Relaxed surfaces of Hf2Bi (I4/mmm)

Miller indices refer to the conventional cell with roughly a = 4.2 Å, c = 15.6 Å. A slab's termination, or an adsorbate's site, needn't be the most stable one. Unless it was free, the lattice is the bulk crystal's, which may come from another functional.

A (001) slab (4 Bi and 8 Hf atoms), relaxed in r2SCAN+D4:
12
Lattice="4.2952 0 0 0 4.2952 0 0 0 27.3912" pbc="T T F"
Bi 0 0 7.47
Hf 2.148 2.148 7.724
Hf 2.148 0 9.873
Hf 0 2.148 9.873
Bi 0 0 12.117
Hf 2.148 2.148 12.312
Hf 0 0 15.079
Bi 2.148 2.148 15.275
Hf 2.148 0 17.518
Hf 0 2.148 17.518
Hf 0 0 19.667
Bi 2.148 2.148 19.921
